Relaxed crystal structures

LuAuSe2 (Pnma), relaxed in r2SCAN+rVV10:
{"group": "Pnma", "cell": {"a": 12.98, "b": 4.113, "c": 7.493}, "sites": [["Lu", "4c", 0.1467, 0.25, 0.0103], ["Au", "4c", 0.4031, 0.25, 0.0102], ["Se", "4c", 0.2944, 0.25, 0.744], ["Se", "4c", 0.4527, 0.25, 0.3224]]}

LuAuSe2 (P2/c), relaxed in r2SCAN+rVV10:
{"group": "P2/c", "cell": {"a": 7.17, "b": 4.104, "c": 7.33, "beta": 67.22}, "sites": [["Au", "2d", 0.5, 0, 0], ["Lu", "2e", 0, 0.1834, 0.25], ["Se", "4g", 0.2158, 0.6926, -0.0106]]}

LuAgSe2 (R-3m), relaxed in r2SCAN+rVV10:
{"group": "R-3m", "cell": {"a": 4.045, "c": 19.428}, "sites": [["Ag", "3a", 0, 0, 0], ["Lu", "3b", 0, 0, 0.5], ["Se", "6c", 0, 0, 0.2469]]}

LuAgSe2 (I41/amd), relaxed in r2SCAN+rVV10:
{"group": "I4_1/amd", "origin": 1, "cell": {"a": 5.591, "c": 11.821}, "sites": [["Lu", "4a", 0, 0, 0], ["Ag", "4b", 0, 0, 0.5], ["Se", "8e", 0, 0, 0.2358]]}

TlLuSe2 (Fd-3m), relaxed in r2SCAN+rVV10:
{"group": "Fd-3m", "origin": 2, "cell": {"a": 12.053}, "sites": [["Tl", "16c", 0, 0, 0], ["Lu", "16d", 0.5, 0.5, 0.5], ["Se", "32e", 0.2649, 0.2649, 0.2649]]}

TlLuSe2 (P-3m1), relaxed in r2SCAN+rVV10:
{"group": "P-3m1", "cell": {"a": 4.035, "c": 7.874}, "sites": [["Lu", "1a", 0, 0, 0], ["Tl", "1b", 0, 0, 0.5], ["Se", "2d", "1/3", "2/3", 0.1993]]}

CsIrSe2 (R-3m), relaxed in r2SCAN:
{"group": "R-3m", "cell": {"a": 3.927, "c": 22.909}, "sites": [["Cs", "3a", 0, 0, 0], ["Ir", "3b", 0, 0, 0.5], ["Se", "6c", 0, 0, 0.2173]]}

TlIrSe2 (R-3m), relaxed in r2SCAN:
{"group": "R-3m", "cell": {"a": 3.843, "c": 21.749}, "sites": [["Tl", "3a", 0, 0, 0], ["Ir", "3b", 0, 0, 0.5], ["Se", "6c", 0, 0, 0.2223]]}

NaIrSe2 (Fd-3m), relaxed in r2SCAN:
{"group": "Fd-3m", "origin": 2, "cell": {"a": 10.864}, "sites": [["Na", "16c", 0, 0, 0], ["Ir", "16d", 0.5, 0.5, 0.5], ["Se", "32e", 0.2684, 0.2684, 0.2684]]}

CsIrSe2 (P-3m1), relaxed in r2SCAN:
{"group": "P-3m1", "cell": {"a": 3.9, "c": 7.848}, "sites": [["Ir", "1a", 0, 0, 0], ["Cs", "1b", 0, 0, 0.5], ["Se", "2d", "1/3", "2/3", 0.1506]]}

CsIrSe2 (R-3m), relaxed in r2SCAN+rVV10:
{"group": "R-3m", "cell": {"a": 3.909, "c": 22.691}, "sites": [["Cs", "3a", 0, 0, 0], ["Ir", "3b", 0, 0, 0.5], ["Se", "6c", 0, 0, 0.2178]]}
